Relaxed point defects in LaMoN3 (C2/c)

Each is one defect in a periodic cell, named by the atoms that it adds and removes. Nearby atoms may have rearranged, and its site needn't be the most stable one. Unless it was free, the lattice is the bulk crystal's, which may come from another functional.

Mo in place of one N atom (La12Mo13N35, charge -3), loosely relaxed in r2SCAN:
60
Lattice="0 -10.099 0 -8.8716 0 -6.0096 7.3223 -5.0495 -5.982" pbc="T T T"
N -0.583 -6.138 -11.057
La -1.704 -8.415 -10.597
La -2.007 -14.065 -10.467
Mo 0.397 -11.274 -10.493
N -3.912 -12.581 -9.937
N -3.461 -6.082 -9.95
N -4.345 -9.937 -8.982
N 1.24 -4.966 -8.877
N -1.449 -7.995 -8.301
Mo -0.61 -11.699 -8.2
N 4.075 -12.732 -8.107
N 3.853 -8.854 -8.082
N -1.565 -3.632 -8.129
La 2.371 -10.891 -7.586
La -2.799 -6.087 -7.613
La -3.623 -12.017 -7.454
Mo -5.305 -9.095 -7.532
La 2.38 -6.938 -7.465
Mo 0.157 -4.167 -7.512
Mo 4.629 -14.258 -7.43
Mo -6.207 -4.26 -7.424
Mo -0.752 -9.31 -7.254
N 0.842 -12.61 -7.051
N -4.561 -7.582 -6.994
N -4.47 -4.166 -6.908
N 1.024 -8.87 -6.838
N 5.688 -10.352 -6.004
N -5.102 -10.232 -5.997
N -7.355 -4.864 -5.968
N 3.497 -4.776 -5.967
N 0.387 -5.152 -5.877
N -1.775 -9.578 -5.597
N -7.439 -7.734 -5.325
N -2.404 -6.17 -5.17
N -2.397 -2.341 -5.243
N 2.811 -11.138 -5.143
N 3.105 -7.476 -5.1
Mo 4.524 -10.992 -4.556
La -3.802 -8.188 -4.555
La 1.391 -9.139 -4.497
Mo -0.73 -5.886 -4.498
La -3.845 -4.187 -4.516
La 1.601 -3.123 -4.531
Mo -6.185 -0.897 -4.532
Mo -1.714 -11.023 -4.415
Mo 3.684 -5.935 -4.447
N -5.106 -6.202 -4.046
N -5.574 -2.461 -3.999
N 0.037 -11.317 -3.87
N -0.116 -7.381 -3.795
N 2.494 -5.274 -3.023
N -0.728 -4.747 -2.968
N -2.807 -10.419 -2.919
N 1.841 -8.9 -2.063
N 2.249 -2.617 -2.001
Mo -1.774 -4.085 -1.499
La 0.486 -0.916 -1.478
La 0.374 -6.898 -1.449
N -0.965 -8.991 -0.898
N -1.117 -2.589 -0.824

Mo in place of one N atom (La12Mo13N35, charge +2, atomic moments summing to 0.8 μB), loosely relaxed in r2SCAN:
60
Lattice="0 -10.099 0 -8.8716 0 -6.0096 7.3223 -5.0495 -5.982" pbc="T T T"
N -0.577 -6.348 -11.127
Mo 0.196 -10.895 -10.497
La -2.1 -8.256 -10.481
La -1.971 -4.214 -10.441
N -3.632 -12.507 -9.988
N -3.431 -6.173 -9.881
N 0.735 -14.297 -9.67
N 1.769 -7.203 -9.669
N -4.323 -9.847 -9.058
N -0.927 -10.353 -8.979
N 3.807 -8.999 -8.122
N 4.212 -12.728 -8.003
N -1.454 -7.732 -8.017
N -1.675 -3.996 -8.017
Mo 0.1 -4.068 -7.672
La 2.416 -11.07 -7.588
La -3.025 -12.011 -7.54
Mo -0.75 -9.241 -7.452
La -3.161 -5.998 -7.483
Mo -6.268 -4.185 -7.511
Mo 4.679 -14.323 -7.357
Mo -5.175 -9.339 -7.38
La 2.491 -6.998 -7.359
N -6.979 -8.771 -7.055
N 0.64 -12.646 -7.005
N 1.012 -9.02 -6.887
N -4.546 -3.973 -6.929
N -4.476 -7.947 -6.37
N -5.021 -10.836 -6.284
N 5.669 -10.302 -6.065
N 0.418 -5.214 -6.135
N -7.451 -4.813 -6.107
N 3.504 -4.903 -5.951
N -1.758 -9.917 -5.901
N 2.845 -11.218 -5.183
Mo -6.282 -7.973 -5.248
N -2.291 -2.526 -5.155
N -2.417 -5.859 -5.121
N 3.108 -7.577 -5.022
Mo -6.196 -0.864 -4.7
Mo 4.562 -10.991 -4.593
La 1.367 -9.191 -4.565
Mo -0.7 -5.767 -4.62
La 1.558 -3.191 -4.61
Mo -1.654 -11.136 -4.451
La -4.077 -3.964 -4.538
La -3.011 -8.121 -4.427
Mo 3.691 -6.018 -4.409
N -5.372 -6.284 -4.136
N -0.367 -7.425 -3.974
N 0.086 -11.303 -3.946
N -2.668 -10.346 -2.952
N 2.582 -5.414 -2.973
N -0.601 -4.733 -3.014
N 2.058 -2.683 -2.25
Mo -1.786 -4.075 -1.587
La 0.082 -6.845 -1.507
La 0.459 -1.018 -1.521
N -1.284 -2.538 -0.871
N -0.942 -9.071 -0.817

Mo in place of one N atom (La12Mo13N35, charge +4, atomic moments summing to 0.8 μB), loosely relaxed in r2SCAN:
60
Lattice="0 -10.099 0 -8.8716 0 -6.0096 7.3223 -5.0495 -5.982" pbc="T T T"
N -0.578 -6.35 -11.135
Mo 0.114 -10.856 -10.486
La -2.159 -8.243 -10.462
La -2.026 -4.239 -10.457
N -3.656 -12.488 -10.002
N -3.431 -6.171 -9.857
N 0.816 -14.28 -9.716
N 1.727 -7.179 -9.662
N -0.976 -10.327 -9.005
N -4.35 -9.813 -9.025
N 3.795 -9.007 -8.137
N 4.284 -12.729 -7.986
N -1.428 -7.714 -7.986
N -1.64 -3.991 -8.044
Mo 0.121 -4.062 -7.673
La -3.012 -12.025 -7.552
La 2.445 -11.078 -7.601
La -3.131 -6.006 -7.462
Mo -6.259 -4.205 -7.524
Mo 4.696 -14.349 -7.358
Mo -0.743 -9.233 -7.445
La 2.535 -7.016 -7.358
Mo -5.175 -9.366 -7.337
N 0.628 -12.626 -7.031
N -6.934 -8.761 -7.044
N 1.015 -9.023 -6.91
N -4.545 -3.989 -6.947
N 5.988 -7.574 -6.839
N -5.052 -10.906 -6.321
N -4.452 -7.986 -6.315
N 5.651 -10.295 -6.064
N 0.431 -5.177 -6.134
N -7.448 -4.795 -6.04
N -1.737 -9.907 -5.899
N 3.527 -4.915 -5.948
N 2.842 -11.194 -5.188
Mo -6.238 -7.963 -5.225
N -2.3 -2.528 -5.176
N -2.407 -5.828 -5.105
N 3.116 -7.581 -5.01
Mo -6.208 -0.879 -4.729
Mo 4.545 -10.967 -4.585
La 1.345 -9.19 -4.581
Mo -0.693 -5.724 -4.612
La 1.592 -3.185 -4.623
Mo -1.649 -11.151 -4.46
La -4.092 -3.965 -4.545
La -2.927 -8.11 -4.411
Mo 3.691 -6.024 -4.401
N -5.422 -6.286 -4.164
N 0.089 -11.326 -3.958
N -0.374 -7.39 -3.973
N -2.654 -10.362 -2.955
N 2.57 -5.411 -2.977
N -0.6 -4.714 -2.991
N 2.091 -2.698 -2.248
Mo -1.803 -4.066 -1.587
La -0.056 -6.884 -1.511
La 0.432 -1.079 -1.548
N -0.913 -9.119 -0.831

Mo in place of one N atom (La12Mo13N35, charge +6, atomic moments summing to 0.9 μB), loosely relaxed in r2SCAN:
60
Lattice="0 -10.099 0 -8.8716 0 -6.0096 7.3223 -5.0495 -5.982" pbc="T T T"
N -0.728 -6.223 -10.993
La -2.552 -8.147 -10.522
La -2.112 -14.212 -10.439
Mo 0.611 -9.957 -10.258
N -3.868 -12.6 -10
N -3.475 -5.983 -9.873
N -4.328 -9.932 -9.065
N 1.256 -5.085 -9.089
N -0.541 -10.633 -8.776
N -1.334 -7.718 -8.362
N 3.95 -8.879 -8.252
N -1.389 -3.645 -8.055
La -4.055 -12.227 -7.613
Mo -5.344 -9.193 -7.559
Mo -0.433 -9.036 -7.568
La 2.683 -6.895 -7.551
Mo 0.278 -4.275 -7.63
Mo 4.734 -14.286 -7.48
La 2.672 -10.914 -7.529
La -2.926 -6.191 -7.475
Mo -6.265 -4.491 -7.48
Mo -0.843 -11.801 -7.135
N 1.268 -8.735 -7.028
N 0.836 -12.684 -6.916
N -4.553 -4.38 -6.937
N -4.579 -7.797 -6.777
N -5.453 -10.55 -6.157
N 0.326 -5.399 -6.173
N 5.521 -10.311 -6.125
N 3.551 -4.849 -6.076
N -1.129 -9.925 -5.996
N -7.436 -5.108 -5.995
N -2.173 -2.311 -5.691
N 2.771 -11.204 -5.144
N 3.359 -7.549 -5.12
N -2.452 -6.261 -5.087
Mo 4.493 -11.017 -4.631
La 1.445 -9.122 -4.564
Mo -0.721 -6.001 -4.607
La -3.503 -4.078 -4.613
Mo -6.351 -1.227 -4.606
Mo -1.554 -11.013 -4.515
La -3.947 -8.26 -4.459
Mo 3.682 -5.94 -4.493
La 1.62 -3.223 -4.48
N -5.911 -3.034 -4.218
N -5.296 -5.927 -4.08
N -0.177 -7.498 -3.871
N 0.024 -11.406 -3.823
N -0.664 -4.763 -3.173
N -2.745 -10.285 -3.142
N 2.416 -5.419 -3.106
N 1.84 -8.842 -2.072
N -3.135 -7.684 -2.135
N 2.32 -2.811 -2.025
La 0.229 -6.96 -1.583
Mo -1.686 -4.092 -1.646
La 0.634 -0.975 -1.462
N -0.88 -9.051 -0.858
N -1.132 -2.584 -0.925

Mo in place of one N atom (La12Mo13N35, charge -2, atomic moments summing to 0.7 μB), loosely relaxed in r2SCAN:
60
Lattice="0 -10.099 0 -8.8716 0 -6.0096 7.3223 -5.0495 -5.982" pbc="T T T"
N -0.59 -6.144 -11.048
La -1.742 -8.389 -10.576
La -2.025 -14.091 -10.491
Mo 0.388 -11.279 -10.5
N -3.886 -12.569 -9.929
N -3.458 -6.111 -9.947
N -4.308 -9.925 -8.987
N 1.253 -4.946 -8.877
N -1.463 -7.981 -8.277
Mo -0.691 -11.691 -8.227
N 4.077 -12.735 -8.104
N 3.854 -8.865 -8.072
N -1.55 -3.644 -8.14
La 2.376 -10.915 -7.579
La -2.804 -6.077 -7.604
Mo -5.291 -9.084 -7.542
La 2.4 -6.923 -7.474
Mo 0.164 -4.145 -7.518
Mo 4.637 -14.264 -7.435
La -3.68 -12.033 -7.441
Mo -6.204 -4.279 -7.415
Mo -0.748 -9.288 -7.243
N 0.804 -12.589 -7.05
N -4.561 -7.577 -6.978
N 1.018 -8.879 -6.869
N -4.469 -4.185 -6.894
N 5.692 -10.335 -5.995
N -5.115 -10.232 -6.009
N -7.356 -4.883 -5.965
N 3.515 -4.783 -5.964
N 0.389 -5.155 -5.907
N -1.75 -9.568 -5.583
N -7.455 -7.739 -5.323
N -2.407 -2.333 -5.255
N -2.402 -6.162 -5.16
N 2.814 -11.143 -5.132
N 3.093 -7.478 -5.107
Mo 4.531 -10.983 -4.554
La 1.381 -9.139 -4.498
La -3.802 -8.2 -4.549
Mo -0.728 -5.877 -4.504
La -3.84 -4.186 -4.499
La 1.615 -3.122 -4.502
Mo -6.189 -0.885 -4.53
Mo -1.711 -11.028 -4.414
Mo 3.686 -5.948 -4.446
N -5.131 -6.212 -4.036
N -5.562 -2.443 -4.003
N 0.037 -11.327 -3.867
N -0.122 -7.375 -3.808
N 2.502 -5.279 -3.019
N -0.72 -4.739 -2.983
N -2.814 -10.421 -2.926
N 1.858 -8.894 -2.081
N 2.281 -2.626 -1.99
La 0.377 -6.905 -1.455
Mo -1.768 -4.084 -1.5
La 0.515 -0.92 -1.478
N -0.954 -9 -0.915
N -1.113 -2.586 -0.838

Mo in place of one La atom (La11Mo13N36, charge +3), loosely relaxed in r2SCAN:
60
Lattice="0 -10.099 0 -8.8716 0 -6.0096 7.3223 -5.0495 -5.982" pbc="T T T"
N -0.689 -5.944 -10.965
N -0.688 -12.772 -10.88
Mo -2.108 -13.983 -10.469
La -1.989 -8.136 -10.508
Mo 0.158 -11.14 -10.436
N -3.441 -12.78 -10.1
N -3.293 -5.771 -10.054
N -0.826 -10.305 -9.022
N -4.168 -10.106 -8.984
N 1.436 -4.819 -8.877
N -1.54 -3.966 -8.516
N 3.807 -8.974 -8.096
N -1.337 -7.669 -8.123
N 4.19 -12.696 -8.026
La -2.945 -5.926 -7.579
Mo 0.156 -4.162 -7.628
La -2.809 -12.029 -7.531
La 2.39 -11.046 -7.502
Mo -5.232 -9.225 -7.505
Mo -0.711 -9.177 -7.455
La 2.421 -6.907 -7.492
Mo -6.151 -4.192 -7.507
Mo 4.658 -14.245 -7.36
N -4.493 -7.725 -6.958
N -4.414 -3.885 -6.993
N 0.644 -12.725 -6.944
N 1.011 -8.968 -6.887
N 6.348 -14.072 -6.487
N 0.118 -5.258 -6.085
N 3.356 -4.795 -6.11
N -1.82 -9.901 -6.022
N -7.227 -5.075 -6.035
N 5.643 -10.286 -5.942
N -5.135 -10.238 -5.923
N 2.939 -11.309 -5.059
N -2.584 -6.14 -5.066
N -2.25 -2.453 -5.125
N 3.283 -7.416 -5.025
Mo 4.629 -11.096 -4.553
La -4.016 -4.061 -4.554
Mo -1.648 -11.008 -4.462
La 1.514 -9.084 -4.452
La -3.804 -8.266 -4.537
Mo -0.863 -5.966 -4.53
Mo 3.782 -5.802 -4.536
La 1.275 -3.213 -4.458
Mo -6.258 -0.811 -4.477
N 0.073 -11.176 -3.925
N -0.262 -7.506 -3.868
N -5.465 -6.307 -3.941
N -5.719 -2.402 -3.944
N 2.638 -5.182 -3.103
N -0.688 -4.84 -2.984
N -2.652 -10.289 -2.926
N 1.906 -8.922 -2.021
N 1.989 -2.691 -2.043
Mo -1.795 -4.12 -1.549
La 0.278 -6.997 -1.425
La 0.465 -0.863 -1.406
N -1.178 -2.607 -0.889

Mo in place of one La atom (La11Mo13N36, charge +2, atomic moments summing to 0.9 μB), loosely relaxed in r2SCAN:
60
Lattice="0 -10.099 0 -8.8716 0 -6.0096 7.3223 -5.0495 -5.982" pbc="T T T"
N -0.693 -5.943 -10.962
N -0.674 -12.745 -10.867
La -1.989 -8.137 -10.51
Mo -2.125 -14.028 -10.445
Mo 0.156 -11.152 -10.434
N -3.44 -12.77 -10.096
N -3.301 -5.801 -10.063
N -0.84 -10.299 -9.017
N -4.164 -10.116 -8.967
N 1.433 -4.821 -8.873
N -1.52 -3.962 -8.461
N 3.806 -8.974 -8.095
N -1.339 -7.659 -8.129
N 4.188 -12.68 -8.037
La -2.95 -5.906 -7.585
Mo 0.163 -4.149 -7.61
La -2.795 -12.025 -7.544
La 2.393 -11.054 -7.508
Mo -5.226 -9.232 -7.508
Mo -0.714 -9.172 -7.463
La 2.415 -6.906 -7.494
Mo -6.16 -4.192 -7.501
Mo 4.658 -14.24 -7.378
N -4.487 -7.729 -6.97
N -4.418 -3.881 -6.987
N 0.654 -12.714 -6.916
N 1.01 -8.968 -6.892
N 6.333 -14.069 -6.536
N 0.145 -5.261 -6.054
N -7.229 -5.083 -6.063
N 3.367 -4.806 -6.113
N -1.821 -9.895 -6.026
N 5.652 -10.278 -5.937
N -5.138 -10.239 -5.915
N 2.945 -11.316 -5.057
N -2.582 -6.137 -5.078
N -2.255 -2.451 -5.125
N 3.269 -7.43 -5.032
Mo 4.639 -11.106 -4.552
La -4.019 -4.068 -4.555
Mo -1.651 -11.004 -4.47
La 1.506 -9.089 -4.459
La -3.816 -8.252 -4.541
Mo -0.86 -5.965 -4.53
Mo 3.776 -5.816 -4.542
Mo -6.261 -0.806 -4.471
La 1.282 -3.221 -4.45
N 0.071 -11.175 -3.924
N -0.259 -7.506 -3.871
N -5.454 -6.314 -3.938
N -5.713 -2.398 -3.94
N 2.644 -5.187 -3.101
N -2.666 -10.287 -2.953
N -0.691 -4.829 -2.988
N 1.912 -8.931 -2.03
N 1.973 -2.69 -2.037
Mo -1.795 -4.122 -1.548
La 0.295 -6.987 -1.411
La 0.451 -0.85 -1.405
N -1.18 -2.606 -0.891
